Relaxed structures from a DFT study of the 180° domain wall on (11-20) in wurtzite Al0.917Mg0.042Ti0.042N

They can include metastable forms and reference structures, such as a clean host or a free molecule. Learned potentials proposed many of the starting structures, and made any amorphous part.

The alloy with the wall at one place (Al110Mg5N120Ti5), relaxed in r2SCAN+rVV10:
240
Lattice="9.9674 0 -0.0011 0 10.8177 0.0017 -0.0029 2.7074 23.4989" pbc="T T T"
N 2.814 2.993 0.832
Al 4.721 3.048 0.837
N 7.79 2.986 0.817
Al 9.71 3.004 0.837
N 0.329 4.763 0.824
Al 2.23 4.771 0.834
N 5.308 4.792 0.825
Al 7.244 4.781 0.827
N 7.81 8.287 0.803
N 2.807 8.387 0.823
Al 4.733 8.383 0.812
Al 9.685 8.375 0.834
Al 2.222 10.148 0.816
N 0.291 10.174 0.834
N 5.193 10.19 0.768
Mg 7.351 10.185 0.793
Ti 4.77 0.276 2.338
N 7.847 5.725 2.272
Al 7.228 7.462 2.329
N 2.818 0.274 2.372
Al 9.68 0.284 2.382
N 0.338 2.072 2.361
Al 2.211 2.095 2.37
N 5.321 2.116 2.361
Al 7.265 2.09 2.397
N 2.805 5.693 2.354
Al 4.706 5.686 2.362
Al 9.692 5.686 2.358
N 0.345 7.485 2.376
Al 2.22 7.478 2.354
N 5.31 7.485 2.353
N 7.812 0.325 2.473
N 2.803 2.96 3.931
Al 9.698 2.976 3.938
N 0.331 4.782 3.931
Al 2.24 4.783 3.928
N 5.173 4.788 3.901
Mg 7.225 4.794 3.943
N 2.828 8.384 3.929
Al 4.72 8.353 3.899
N 7.803 8.383 3.923
Al 9.706 8.381 3.918
N 0.332 10.187 3.936
Al 2.218 10.174 3.949
Al 7.258 10.188 3.948
N 7.844 2.882 3.953
Al 4.707 3.012 3.95
N 5.316 10.158 3.959
N 0.338 2.066 5.5
Al 2.224 2.081 5.494
N 5.309 2.059 5.474
Al 7.226 2.072 5.483
Al 4.709 5.624 5.472
N 2.799 5.689 5.505
Al 9.707 5.682 5.497
N 0.338 7.502 5.492
Al 2.219 7.469 5.47
N 5.323 7.462 5.464
Al 7.262 7.475 5.482
N 2.819 11.084 5.494
Al 4.71 11.12 5.483
N 7.802 11.075 5.524
Al 9.702 11.098 5.485
N 7.862 5.757 5.609
N 5.352 4.718 6.945
Al 4.734 2.982 7.034
Al 9.702 2.974 7.046
Al 7.217 4.781 7.037
Ti 4.759 8.397 7.048
Al 9.697 8.394 7.033
N 2.823 2.973 7.052
N 7.808 2.966 7.06
N 0.318 4.763 7.053
Al 2.215 4.779 7.063
N 2.817 8.393 7.061
N 7.785 8.417 7.052
N 0.324 10.192 7.052
Al 2.214 10.217 7.056
N 5.313 10.246 7.059
Al 7.241 10.213 7.066
N 0.33 2.075 8.614
Al 2.229 2.089 8.609
N 5.306 2.087 8.622
Al 7.211 2.09 8.606
Mg 4.731 5.639 8.615
N 2.69 5.683 8.623
N 7.789 5.678 8.65
Al 9.711 5.665 8.603
N 0.292 7.497 8.602
Al 2.196 7.455 8.624
Al 7.248 7.476 8.583
N 5.36 7.608 8.635
N 2.815 11.094 8.616
Al 4.708 11.131 8.637
N 7.8 11.104 8.622
Al 9.706 11.104 8.601
N 7.814 8.429 10.148
N 2.813 2.975 10.179
Al 4.713 2.977 10.199
N 7.812 2.962 10.176
Al 9.701 2.962 10.177
Al 7.195 4.737 10.174
N 0.308 4.757 10.181
Al 2.211 4.77 10.166
N 2.81 8.391 10.174
Al 4.699 8.428 10.178
Al 9.729 8.408 10.153
N 0.329 10.193 10.152
Al 2.22 10.199 10.179
N 5.302 10.204 10.181
Al 7.193 10.235 10.171
N 5.353 4.707 10.298
N 0.316 2.058 11.717
Al 2.233 2.051 11.712
N 5.288 2.053 11.729
Al 7.203 2.063 11.707
N 2.797 5.687 11.719
Al 4.717 5.657 11.718
N 7.804 5.66 11.732
Al 9.749 5.674 11.702
N 0.291 7.46 11.688
Al 2.229 7.451 11.697
N 5.316 7.47 11.707
Ti 7.267 7.467 11.717
N 2.808 11.093 11.714
Al 4.722 11.118 11.719
N 7.769 11.112 11.706
Al 9.7 11.104 11.691
N 9.769 10.109 13.247
N 7.303 2.991 13.345
N 9.823 4.781 13.341
Al 0.42 8.413 13.313
N 2.34 8.383 13.337
N 4.846 10.171 13.339
Al 0.417 2.995 13.363
N 2.339 2.984 13.353
Al 5.391 3.002 13.355
Al 7.915 4.729 13.388
Al 2.899 4.752 13.365
N 4.811 4.776 13.372
Al 5.366 8.416 13.371
N 7.303 8.403 13.386
Al 2.911 10.174 13.365
Al 7.906 10.2 13.355
N 9.782 7.458 14.842
Al 2.932 2.066 14.889
N 4.833 2.08 14.886
Al 7.905 2.093 14.889
N 9.755 2.205 14.895
Al 0.434 5.653 14.889
N 2.32 5.688 14.9
Al 5.403 5.673 14.891
N 7.307 5.678 14.894
Al 2.924 7.471 14.868
N 4.816 7.476 14.872
Al 7.881 7.46 14.911
Mg 0.42 11.119 14.869
N 2.451 11.09 14.895
Al 5.398 11.098 14.889
N 7.315 11.098 14.896
Al 0.419 2.99 16.445
N 2.326 2.983 16.448
Al 5.409 2.976 16.441
N 4.817 4.766 16.433
N 2.321 8.395 16.444
N 7.303 2.986 16.45
Al 2.919 4.772 16.457
Al 7.9 4.772 16.462
N 9.801 4.805 16.464
Ti 0.387 8.387 16.464
Al 5.403 8.373 16.453
N 7.326 8.37 16.453
Al 2.947 10.225 16.453
N 4.851 10.179 16.462
Al 7.854 10.196 16.476
N 9.749 10.144 16.574
N 4.78 7.418 17.903
Al 2.911 2.081 18.007
N 4.81 2.095 17.988
Al 7.899 2.079 17.997
N 9.803 2.09 18.013
Al 0.431 5.649 18.032
N 2.318 5.672 18.017
Al 5.403 5.685 17.966
N 7.311 5.682 18.01
Al 2.93 7.469 18.029
Al 7.882 7.486 18.041
N 2.32 11.1 18.005
Al 5.4 11.11 18.03
N 7.305 11.106 18.02
N 9.818 7.453 18.052
Al 0.43 11.114 18.056
N 7.306 2.982 19.54
N 4.804 4.766 19.536
Al 5.408 2.948 19.553
Al 0.419 2.971 19.584
N 2.321 2.974 19.576
Al 2.886 4.767 19.569
Al 7.9 4.768 19.556
N 9.8 4.777 19.589
Al 0.42 8.415 19.615
N 2.337 8.394 19.577
Mg 5.397 8.423 19.556
N 7.443 8.403 19.569
Al 2.923 10.222 19.582
Al 7.913 10.202 19.581
N 9.825 10.216 19.6
N 4.775 10.332 19.579
N 2.334 5.674 21.139
N 7.314 5.72 21.117
Al 7.934 7.528 21.124
N 2.314 11.111 21.149
Al 5.407 11.118 21.131
N 7.309 11.107 21.133
Al 2.913 12.897 21.149
N 4.803 12.922 21.13
Al 7.895 12.904 21.117
N 9.795 12.9 21.137
Al 0.429 5.682 21.152
Ti 5.375 5.691 21.151
N 4.757 7.442 21.25
Al 2.877 7.492 21.161
N 9.831 7.474 21.155
Al 0.428 11.107 21.163
N 7.288 3.071 22.546
Al 5.434 2.993 22.641
N 7.311 8.387 22.646
Al 0.388 2.997 22.685
N 2.311 2.99 22.686
Al 2.862 4.759 22.702
N 4.804 4.76 22.721
Al 7.902 4.777 22.676
N 9.818 4.784 22.684
Al 0.414 8.413 22.694
N 2.328 8.405 22.688
Al 5.408 8.434 22.699
Al 2.895 10.177 22.672
N 4.817 10.193 22.665
Al 7.894 10.162 22.671
N 9.825 10.178 22.671

The alloy with the wall at one place (Al110Mg5N120Ti5), relaxed in r2SCAN+rVV10:
240
Lattice="9.9674 0 0.0019 0 10.8177 0.0021 0.0043 2.7082 23.4987" pbc="T T T"
N 0.35 10.103 0.705
N 2.813 2.999 0.806
Al 4.72 2.993 0.826
N 7.787 2.971 0.825
Al 9.715 2.998 0.828
N 0.301 4.785 0.798
Al 2.225 4.758 0.822
N 5.306 4.766 0.849
N 2.825 8.382 0.807
Al 4.727 8.409 0.828
Al 9.729 8.411 0.793
Al 2.23 10.162 0.804
N 5.28 10.17 0.813
Al 7.194 10.203 0.848
Al 7.204 4.719 0.867
N 7.779 8.398 0.851
Mg 9.712 0.3 2.334
N 0.34 7.452 2.301
Al 2.257 7.47 2.336
N 5.304 7.476 2.343
N 2.799 0.274 2.354
Al 4.712 0.275 2.357
N 7.68 0.273 2.373
Al 2.216 2.094 2.351
N 5.286 2.075 2.356
Al 7.189 2.061 2.362
N 0.367 2.205 2.36
Al 9.696 5.646 2.351
N 2.813 5.678 2.359
Al 4.71 5.675 2.365
N 7.802 5.684 2.369
Al 7.181 7.457 2.38
N 2.816 2.983 3.924
Al 4.708 2.974 3.91
N 7.796 2.981 3.909
Al 9.706 2.987 3.912
N 0.32 4.804 3.929
Al 2.22 4.773 3.923
N 5.304 4.762 3.902
Al 7.202 4.766 3.931
N 2.789 8.366 3.912
Al 4.711 8.371 3.92
N 7.805 8.392 3.92
Ti 9.744 8.383 3.932
Al 2.267 10.194 3.939
N 5.269 10.176 3.928
Al 7.174 10.22 3.925
N 0.372 10.14 4.042
Al 4.718 5.681 5.436
N 5.339 7.415 5.37
N 0.323 2.088 5.479
Al 2.224 2.078 5.476
N 5.306 2.091 5.455
Al 7.208 2.077 5.463
Al 9.69 5.648 5.498
N 2.81 5.676 5.482
N 7.803 5.673 5.48
N 0.307 7.452 5.519
Al 2.243 7.482 5.506
Al 7.19 7.467 5.499
N 2.814 11.102 5.491
Al 4.72 11.106 5.496
N 7.803 11.099 5.468
Al 9.693 11.113 5.526
Al 4.716 2.944 7.025
N 2.818 2.98 7.04
N 7.797 2.97 7.011
Al 9.698 2.968 7.049
Al 2.217 4.766 7.027
N 5.318 4.761 7.005
Al 7.239 4.763 7.032
N 2.682 8.392 7.046
Mg 4.727 8.419 7.024
N 7.784 8.398 7.034
Al 7.201 10.224 7.048
N 5.347 10.328 7.041
N 0.32 4.776 7.054
Al 9.701 8.414 7.083
N 0.297 10.214 7.071
Al 2.207 10.194 7.05
N 0.336 2.081 8.595
Al 2.219 2.072 8.604
N 5.308 2.097 8.602
Al 7.215 2.087 8.599
N 2.81 5.689 8.607
Ti 4.753 5.679 8.624
N 7.783 5.697 8.582
Al 9.686 5.685 8.616
N 0.298 7.474 8.62
Al 2.188 7.515 8.604
Al 7.242 7.498 8.613
N 2.814 11.104 8.603
Al 4.717 11.108 8.594
N 7.804 11.107 8.613
Al 9.691 11.11 8.637
N 5.354 7.435 8.72
N 7.828 3.054 10.033
N 2.814 2.997 10.137
Al 4.716 2.969 10.131
Al 9.706 3.005 10.139
N 0.311 4.792 10.143
Al 7.269 4.771 10.145
N 2.792 8.391 10.143
N 7.81 8.394 10.125
N 0.324 10.184 10.147
Al 2.238 10.173 10.137
N 5.275 10.176 10.121
Al 7.213 10.159 10.14
N 5.304 4.745 10.2
Al 2.21 4.756 10.164
Al 4.706 8.422 10.171
Al 9.713 8.417 10.158
N 4.808 2.031 11.765
Al 2.824 2.052 11.774
Mg 7.861 2.052 11.77
N 9.962 2.101 11.754
Al 0.395 5.714 11.797
N 2.321 5.692 11.79
N 7.328 5.701 11.789
Al 5.428 5.752 11.808
Al 2.887 7.47 11.796
N 4.796 7.482 11.793
Al 7.891 7.497 11.794
N 9.817 7.487 11.792
N 7.282 10.999 11.777
Al 0.415 11.122 11.787
N 2.349 11.083 11.782
Al 5.416 11.057 11.784
N 7.265 8.432 13.237
Al 0.438 2.989 13.308
N 2.367 2.992 13.347
Ti 5.36 2.988 13.338
Al 2.887 4.804 13.333
N 4.792 4.829 13.326
N 9.8 4.779 13.336
Al 0.433 8.392 13.337
N 2.334 8.4 13.321
Al 5.419 8.396 13.317
Al 2.911 10.186 13.32
N 4.795 10.193 13.336
Al 7.895 10.167 13.29
N 9.802 10.195 13.326
N 7.228 3.031 13.439
Al 7.897 4.808 13.363
N 4.803 2.047 14.946
Al 2.88 2.069 14.91
Al 7.901 2.074 14.923
N 9.803 2.087 14.883
N 7.267 5.579 14.915
Al 0.428 5.704 14.898
N 2.342 5.676 14.9
Al 5.42 5.707 14.925
Al 2.898 7.495 14.892
N 4.817 7.495 14.874
Mg 7.887 7.5 14.908
N 9.931 7.493 14.894
Al 0.405 11.092 14.877
N 2.312 11.095 14.886
Al 5.425 11.06 14.867
N 7.314 11.093 14.893
Al 0.414 2.993 16.44
Al 0.432 8.382 16.44
Al 2.875 10.185 16.437
N 4.79 10.183 16.427
Al 7.905 10.178 16.443
N 2.318 2.981 16.457
Al 5.434 3.011 16.461
N 7.319 2.963 16.491
Al 2.913 4.788 16.458
N 4.809 4.763 16.454
Al 7.896 4.787 16.453
N 9.802 4.782 16.456
Al 5.41 8.345 16.459
N 2.331 8.404 16.462
N 9.806 10.204 16.458
N 7.264 8.466 16.583
N 4.766 7.418 17.919
Al 2.883 2.102 18.016
N 4.808 2.135 18.027
Al 7.923 2.112 18.036
N 9.815 2.087 18.016
Al 0.419 5.688 18.007
N 2.313 5.672 18.019
Al 5.403 5.691 18.006
N 7.314 5.689 18.024
Al 2.917 7.477 18.002
Al 7.906 7.508 18.032
N 9.823 7.485 18.01
Al 0.433 11.104 17.997
N 2.342 11.109 18.008
Ti 5.377 11.106 18.013
N 7.32 11.124 18.035
Al 0.432 2.999 19.564
N 2.333 2.986 19.58
Al 5.414 3.022 19.605
N 7.312 2.998 19.586
Al 2.919 4.798 19.574
N 4.822 4.797 19.589
Al 7.901 4.803 19.572
N 9.802 4.787 19.579
Mg 5.403 8.349 19.583
Al 0.421 8.378 19.565
N 2.338 8.39 19.584
N 7.448 8.395 19.62
Al 2.875 10.195 19.577
Al 7.946 10.162 19.559
N 9.842 10.213 19.571
N 4.768 10.315 19.595
Al 0.437 5.672 21.142
N 2.321 5.682 21.137
N 7.316 5.677 21.147
Al 7.937 7.452 21.122
N 9.83 7.468 21.147
Al 0.438 11.123 21.116
Al 5.394 11.138 21.144
N 7.308 11.134 21.093
Al 2.925 12.914 21.142
N 4.822 12.916 21.147
Al 7.92 12.942 21.137
N 9.806 12.904 21.115
Al 5.411 5.687 21.167
Al 2.923 7.476 21.152
N 2.328 11.109 21.156
N 4.774 7.418 21.262
N 9.755 10.165 22.64
Al 0.44 3 22.654
N 2.362 3.007 22.666
Al 5.397 3.006 22.686
N 7.321 2.982 22.683
Al 2.926 4.775 22.669
N 4.843 4.762 22.696
Al 7.899 4.759 22.681
N 9.814 4.769 22.68
N 7.328 8.342 22.699
Al 0.429 8.389 22.657
N 2.333 8.424 22.683
Al 5.365 8.365 22.696
Al 2.939 10.174 22.668
N 4.897 10.184 22.683
Ti 7.814 10.166 22.677

The alloy with the wall at one place (Al110Mg5N120Ti5), relaxed in r2SCAN+rVV10:
240
Lattice="9.9674 0 0 0 10.8177 0 0.0088 2.7128 23.4981" pbc="T T T"
N 0.35 10.103 0.705
N 2.813 2.998 0.805
Al 4.72 2.992 0.825
N 7.787 2.97 0.825
Al 9.715 2.998 0.826
N 0.301 4.784 0.798
Al 2.225 4.756 0.821
N 5.306 4.765 0.847
N 2.825 8.381 0.806
Al 4.727 8.408 0.827
Al 9.729 8.41 0.791
Al 2.23 10.161 0.804
N 5.28 10.169 0.813
Al 7.194 10.203 0.848
Al 7.204 4.718 0.866
N 7.78 8.397 0.851
Mg 9.712 0.299 2.332
Al 2.216 2.092 2.349
Al 9.695 5.645 2.349
N 0.34 7.451 2.302
Al 2.256 7.469 2.335
N 5.303 7.475 2.342
N 2.798 0.272 2.353
Al 4.712 0.273 2.357
N 5.286 2.073 2.354
Al 7.189 2.059 2.362
N 0.367 2.204 2.36
N 2.813 5.676 2.357
Al 4.709 5.673 2.362
N 7.802 5.682 2.369
Al 7.181 7.455 2.38
N 7.68 11.089 2.374
N 2.815 2.981 3.922
Al 4.708 2.971 3.908
N 7.796 2.98 3.911
Al 9.704 2.986 3.911
N 0.319 4.802 3.93
Al 2.22 4.771 3.922
N 5.304 4.76 3.897
Al 7.201 4.765 3.93
N 2.788 8.365 3.91
Al 4.71 8.368 3.92
N 7.805 8.391 3.921
Ti 9.744 8.382 3.931
Al 2.267 10.193 3.939
N 5.268 10.173 3.929
Al 7.173 10.219 3.926
N 0.371 10.139 4.043
Al 4.717 5.677 5.43
N 5.338 7.413 5.37
N 0.319 2.088 5.481
Al 2.22 2.075 5.47
N 5.306 2.086 5.451
Al 7.206 2.074 5.463
Al 9.689 5.648 5.495
N 2.809 5.674 5.479
N 7.802 5.67 5.48
N 0.305 7.452 5.521
Al 2.241 7.48 5.502
Al 7.188 7.464 5.498
N 2.812 11.099 5.492
Al 4.718 11.103 5.496
N 7.8 11.095 5.472
Al 9.69 11.112 5.523
Al 4.704 2.942 7.018
N 2.813 2.983 7.029
N 7.803 2.973 7.015
N 5.318 4.746 6.988
Al 2.218 4.765 7.029
Al 7.229 4.758 7.034
N 2.682 8.393 7.042
Mg 4.717 8.42 7.025
N 7.787 8.4 7.033
N 5.348 10.318 7.041
Al 9.697 2.972 7.052
N 0.325 4.775 7.054
Al 9.695 8.416 7.089
N 0.299 10.21 7.071
Al 2.2 10.189 7.055
Al 7.196 10.22 7.057
N 0.324 2.083 8.585
Al 2.24 2.056 8.572
N 5.265 2.083 8.571
Al 7.203 2.068 8.561
N 2.808 5.696 8.585
Ti 4.771 5.686 8.6
N 7.77 5.691 8.566
Al 9.696 5.702 8.584
N 0.277 7.471 8.608
Al 2.198 7.494 8.575
Al 7.252 7.475 8.583
N 2.794 11.102 8.585
Al 4.718 11.12 8.57
N 7.799 11.12 8.593
Al 9.706 11.133 8.607
N 5.327 7.43 8.689
N 7.275 3.069 10.114
Al 0.425 3.004 10.234
N 2.357 2.998 10.204
Al 5.414 2.992 10.201
Al 7.894 4.769 10.227
N 9.821 4.786 10.222
N 2.319 8.389 10.221
N 7.352 8.389 10.199
Al 2.902 10.16 10.22
N 4.813 10.171 10.209
Al 7.894 10.174 10.237
N 9.819 10.189 10.232
Al 2.865 4.763 10.261
N 4.799 4.766 10.289
Al 0.399 8.414 10.25
Al 5.44 8.427 10.273
Al 2.87 2.062 11.746
N 4.803 2.051 11.729
Mg 7.911 2.071 11.728
Al 5.426 11.052 11.746
N 9.945 2.087 11.773
Al 0.407 5.697 11.774
N 2.311 5.697 11.776
Al 5.433 5.735 11.78
N 7.315 5.691 11.77
Al 2.914 7.5 11.762
N 4.805 7.495 11.769
Al 7.905 7.509 11.771
N 9.803 7.487 11.778
N 7.269 11.002 11.753
Al 0.437 11.102 11.767
N 2.341 11.079 11.76
N 7.271 8.433 13.236
Al 0.445 2.983 13.323
N 2.381 2.987 13.341
Ti 5.362 2.987 13.339
Al 2.887 4.806 13.34
N 4.798 4.833 13.33
N 9.808 4.779 13.335
Al 0.433 8.389 13.344
N 2.343 8.397 13.316
Al 5.42 8.4 13.325
Al 2.912 10.19 13.323
N 4.802 10.205 13.33
Al 7.891 10.174 13.292
N 9.807 10.195 13.326
N 7.23 3.025 13.43
Al 7.896 4.808 13.364
N 4.806 2.05 14.946
Al 2.884 2.071 14.908
Al 7.902 2.076 14.919
N 9.805 2.087 14.888
N 7.271 5.58 14.915
Al 0.429 5.702 14.898
N 2.343 5.677 14.901
Al 5.423 5.707 14.924
Al 2.9 7.497 14.89
N 4.819 7.496 14.875
Mg 7.89 7.501 14.907
N 9.933 7.491 14.894
Al 0.406 11.091 14.876
N 2.314 11.098 14.886
Al 5.427 11.063 14.864
N 7.316 11.095 14.893
Al 0.416 2.994 16.445
Al 0.434 8.382 16.442
Al 2.878 10.186 16.436
N 4.792 10.184 16.425
Al 7.908 10.179 16.443
N 2.321 2.982 16.456
Al 5.436 3.013 16.462
N 7.322 2.964 16.49
Al 2.915 4.789 16.459
N 4.811 4.765 16.455
Al 7.899 4.788 16.454
N 9.805 4.782 16.456
Al 5.412 8.347 16.46
N 2.333 8.405 16.461
N 9.809 10.204 16.457
N 7.266 8.467 16.583
N 4.768 7.419 17.919
Al 2.885 2.102 18.016
N 4.809 2.136 18.026
Al 7.924 2.113 18.036
N 9.817 2.087 18.016
Al 0.421 5.688 18.009
N 2.315 5.673 18.019
Al 5.405 5.692 18.007
N 7.316 5.69 18.024
Al 2.919 7.478 18.001
Al 7.908 7.509 18.032
N 9.824 7.486 18.009
Al 0.434 11.105 17.998
N 2.343 11.11 18.007
Ti 5.378 11.107 18.013
N 7.321 11.124 18.034
Al 0.433 2.999 19.565
N 2.335 2.987 19.58
Al 5.416 3.023 19.605
N 7.313 2.998 19.585
Al 2.92 4.798 19.574
N 4.823 4.797 19.589
Al 7.903 4.803 19.572
N 9.804 4.787 19.578
Mg 5.404 8.35 19.583
Al 0.422 8.379 19.566
N 2.34 8.391 19.584
N 7.45 8.395 19.62
Al 2.876 10.196 19.577
Al 7.947 10.162 19.559
N 9.844 10.213 19.57
N 4.77 10.316 19.594
Al 0.438 5.672 21.143
N 2.322 5.682 21.137
N 7.316 5.677 21.148
Al 7.938 7.452 21.122
N 9.83 7.468 21.145
Al 0.438 11.124 21.117
Al 5.395 11.138 21.143
N 7.309 11.134 21.092
Al 2.926 12.914 21.142
N 4.823 12.916 21.146
Al 7.921 12.942 21.137
N 9.806 12.904 21.114
Al 5.412 5.687 21.167
Al 2.924 7.476 21.152
N 2.329 11.109 21.155
N 4.774 7.418 21.261
N 9.756 10.165 22.638
Al 0.441 3 22.655
N 2.362 3.006 22.667
Al 5.397 3.006 22.686
N 7.321 2.982 22.683
Al 2.926 4.774 22.668
N 4.843 4.761 22.695
Al 7.9 4.759 22.682
N 9.815 4.768 22.679
N 7.329 8.342 22.698
Al 0.429 8.389 22.657
N 2.333 8.424 22.683
Al 5.365 8.364 22.695
Al 2.94 10.174 22.667
N 4.898 10.184 22.682
Ti 7.815 10.165 22.677

The alloy with the wall at one place (Al110Mg5N120Ti5), relaxed in r2SCAN+rVV10:
240
Lattice="9.9674 0 0 0 10.8177 0 0.0088 2.7128 23.4981" pbc="T T T"
N 0.358 10.103 0.708
N 2.821 2.999 0.809
Al 4.728 2.993 0.828
N 7.795 2.97 0.828
Al 9.723 2.998 0.829
N 0.309 4.785 0.801
Al 2.233 4.757 0.824
N 2.833 8.381 0.81
Al 4.735 8.409 0.83
Al 9.737 8.411 0.794
Al 2.238 10.162 0.807
N 5.287 10.17 0.817
Al 7.212 4.719 0.869
N 5.313 4.766 0.852
N 7.787 8.398 0.854
Al 7.202 10.203 0.851
Mg 9.72 0.299 2.335
N 0.348 7.452 2.305
Al 2.264 7.47 2.338
N 5.311 7.476 2.346
N 2.806 0.274 2.357
Al 4.72 0.275 2.36
Al 2.224 2.093 2.353
N 5.294 2.075 2.359
Al 7.197 2.06 2.365
N 0.375 2.204 2.363
Al 9.703 5.645 2.352
N 2.821 5.677 2.361
Al 4.717 5.675 2.366
N 7.81 5.683 2.371
Al 7.189 7.457 2.382
N 7.688 11.09 2.376
N 2.823 2.983 3.926
Al 4.715 2.974 3.913
N 7.803 2.981 3.912
Al 9.712 2.986 3.913
N 0.327 4.803 3.933
Al 2.227 4.772 3.925
N 5.311 4.762 3.903
Al 7.209 4.766 3.932
N 2.796 8.366 3.914
Al 4.718 8.371 3.921
N 7.812 8.392 3.922
Ti 9.751 8.382 3.933
Al 2.274 10.194 3.941
N 5.276 10.177 3.933
Al 7.181 10.22 3.928
N 0.379 10.14 4.044
Al 4.723 5.682 5.434
N 5.345 7.416 5.371
N 0.33 2.088 5.482
Al 2.231 2.078 5.477
N 5.313 2.091 5.459
Al 7.214 2.076 5.465
Al 9.697 5.647 5.499
N 2.816 5.676 5.483
N 7.81 5.673 5.481
N 0.313 7.451 5.523
Al 2.248 7.482 5.507
Al 7.197 7.467 5.5
N 2.821 11.102 5.494
Al 4.727 11.107 5.5
N 7.809 11.098 5.472
Al 9.699 11.112 5.526
Al 4.722 2.945 7.029
N 2.824 2.981 7.04
N 7.803 2.971 7.012
Al 2.223 4.767 7.03
N 5.325 4.761 7
Al 7.246 4.764 7.033
N 2.686 8.393 7.047
Mg 4.73 8.423 7.022
N 7.791 8.399 7.035
N 5.354 10.33 7.049
Al 9.704 2.966 7.05
N 0.325 4.775 7.06
Al 9.708 8.412 7.087
N 0.305 10.212 7.072
Al 2.215 10.195 7.055
Al 7.208 10.225 7.053
N 0.341 2.079 8.6
Al 2.23 2.072 8.599
N 5.307 2.11 8.612
Al 7.221 2.091 8.596
N 2.815 5.689 8.607
Ti 4.761 5.682 8.612
N 7.78 5.692 8.585
Al 9.692 5.683 8.617
N 0.298 7.477 8.629
Al 2.196 7.52 8.603
Al 7.245 7.498 8.606
N 2.824 11.1 8.608
Al 4.733 11.111 8.601
N 7.806 11.105 8.617
Al 9.699 11.103 8.631
N 5.349 7.442 8.713
N 7.851 3.063 10.037
N 7.807 8.379 10.146
N 2.805 2.992 10.157
Al 4.696 2.966 10.165
Al 9.703 2.994 10.15
N 0.33 4.797 10.173
Al 2.205 4.775 10.194
N 5.318 4.761 10.217
Al 7.25 4.787 10.174
N 2.816 8.391 10.16
Al 4.707 8.409 10.204
Al 9.693 8.396 10.194
N 0.345 10.181 10.162
Al 2.227 10.191 10.163
N 5.31 10.192 10.164
Al 7.22 10.18 10.181
Al 2.239 2.049 11.697
N 0.308 2.075 11.704
N 5.191 2.07 11.713
Mg 7.337 2.057 11.675
N 2.8 5.694 11.708
Al 4.708 5.743 11.72
N 7.786 5.699 11.719
Al 9.705 5.716 11.718
N 0.323 7.482 11.716
Al 2.235 7.479 11.705
N 5.276 7.485 11.712
Al 7.212 7.489 11.7
N 7.846 10.99 11.693
N 2.798 11.093 11.703
Al 4.721 11.091 11.703
Al 9.716 11.091 11.705
Al 0.417 2.999 13.35
Ti 5.372 2.995 13.347
N 2.365 8.398 13.336
N 7.287 8.449 13.264
Al 7.915 10.15 13.331
N 2.359 2.982 13.35
Al 2.872 4.776 13.359
N 4.806 4.82 13.357
Al 7.889 4.794 13.395
N 9.82 4.772 13.355
Al 0.436 8.405 13.374
Al 5.421 8.422 13.352
Al 2.895 10.171 13.351
N 4.809 10.194 13.354
N 9.85 10.184 13.365
N 7.263 3.035 13.46
Al 2.896 2.068 14.904
Al 7.908 2.073 14.928
N 9.804 2.08 14.893
N 7.272 5.589 14.926
Al 0.438 5.702 14.898
N 2.345 5.676 14.901
Al 5.43 5.708 14.921
Al 2.915 7.491 14.888
N 4.823 7.493 14.879
Mg 7.9 7.498 14.906
N 9.934 7.486 14.901
Al 0.425 11.093 14.888
N 2.323 11.1 14.896
Al 5.436 11.067 14.865
N 7.322 11.095 14.897
N 4.809 2.041 14.953
Al 0.423 2.993 16.449
Al 0.441 8.381 16.446
Al 2.889 10.183 16.443
N 4.802 10.182 16.43
Al 7.915 10.178 16.45
N 2.327 2.98 16.455
Al 5.44 3.011 16.463
N 7.326 2.964 16.498
Al 2.922 4.786 16.461
N 4.817 4.764 16.457
Al 7.903 4.787 16.46
N 9.81 4.78 16.458
Al 5.421 8.345 16.464
N 2.341 8.401 16.461
N 9.816 10.203 16.465
N 7.275 8.465 16.586
N 4.775 7.417 17.922
Al 2.892 2.102 18.017
N 4.816 2.135 18.031
Al 7.931 2.113 18.041
N 9.824 2.086 18.019
Al 0.427 5.686 18.011
N 2.321 5.672 18.021
Al 5.411 5.69 18.008
N 7.322 5.69 18.029
Al 2.926 7.476 18.003
Al 7.915 7.508 18.035
N 9.832 7.484 18.013
Al 0.442 11.103 18.004
N 2.351 11.108 18.011
Ti 5.385 11.107 18.016
N 7.329 11.124 18.039
Al 0.441 2.999 19.568
N 2.342 2.986 19.582
Al 5.423 3.022 19.608
N 7.32 2.998 19.591
Al 2.927 4.798 19.576
N 4.83 4.796 19.593
Al 7.91 4.803 19.576
N 9.811 4.786 19.581
Mg 5.411 8.348 19.585
Al 0.43 8.378 19.569
N 2.347 8.39 19.586
N 7.457 8.395 19.623
Al 2.884 10.195 19.581
Al 7.955 10.161 19.563
N 9.851 10.212 19.575
N 4.777 10.315 19.598
Al 0.445 5.672 21.145
N 2.329 5.682 21.14
Al 7.946 7.452 21.125
N 9.838 7.467 21.149
Al 0.446 11.123 21.121
Al 5.403 11.138 21.146
N 7.317 11.133 21.097
Al 2.934 12.914 21.145
Al 7.929 12.942 21.141
N 9.814 12.904 21.118
Al 5.419 5.687 21.17
N 7.324 5.677 21.151
Al 2.932 7.475 21.155
N 2.336 11.109 21.159
N 4.831 12.916 21.15
N 4.782 7.417 21.265
N 9.764 10.165 22.643
Al 0.449 3 22.657
N 2.37 3.007 22.67
Al 5.405 3.006 22.689
N 7.329 2.982 22.687
Al 2.934 4.775 22.671
N 4.851 4.762 22.7
Al 7.907 4.759 22.685
N 9.823 4.768 22.682
N 7.337 8.342 22.702
Al 0.437 8.388 22.66
N 2.341 8.424 22.686
Al 5.373 8.365 22.698
Al 2.948 10.174 22.671
N 4.905 10.184 22.686
Ti 7.822 10.165 22.68
